Relaxed crystal structures

Mn2Ni2Al (I4/mmm), relaxed in r2SCAN:
{"group": "I4/mmm", "cell": {"a": 2.966, "c": 14.073}, "sites": [["Al", "2a", 0, 0, 0], ["Ni", "4e", 0, 0, 0.4027], ["Mn", "4e", 0, 0, 0.1977]]}

Mn2Ir2Al (P4/mmm), relaxed in r2SCAN:
{"group": "P4/mmm", "cell": {"a": 3.035, "c": 14.959}, "sites": [["Mn", "1a", 0, 0, 0], ["Mn", "2h", 0.5, 0.5, 0.0971], ["Ir", "2g", 0, 0, 0.1994], ["Al", "2h", 0.5, 0.5, 0.2989], ["Ir", "2g", 0, 0, 0.3956], ["Mn", "1d", 0.5, 0.5, 0.5]]}
